Relaxed crystal structures

Al3BC (P63/mmc), relaxed in r2SCANh:
{"group": "P6_3/mmc", "cell": {"a": 3.48, "c": 11.46}, "sites": [["Al", "4f", "1/3", "2/3", 0.0758], ["Al", "2b", 0, 0, 0.25], ["B", "2a", 0, 0, 0], ["C", "2c", "1/3", "2/3", 0.25]]}
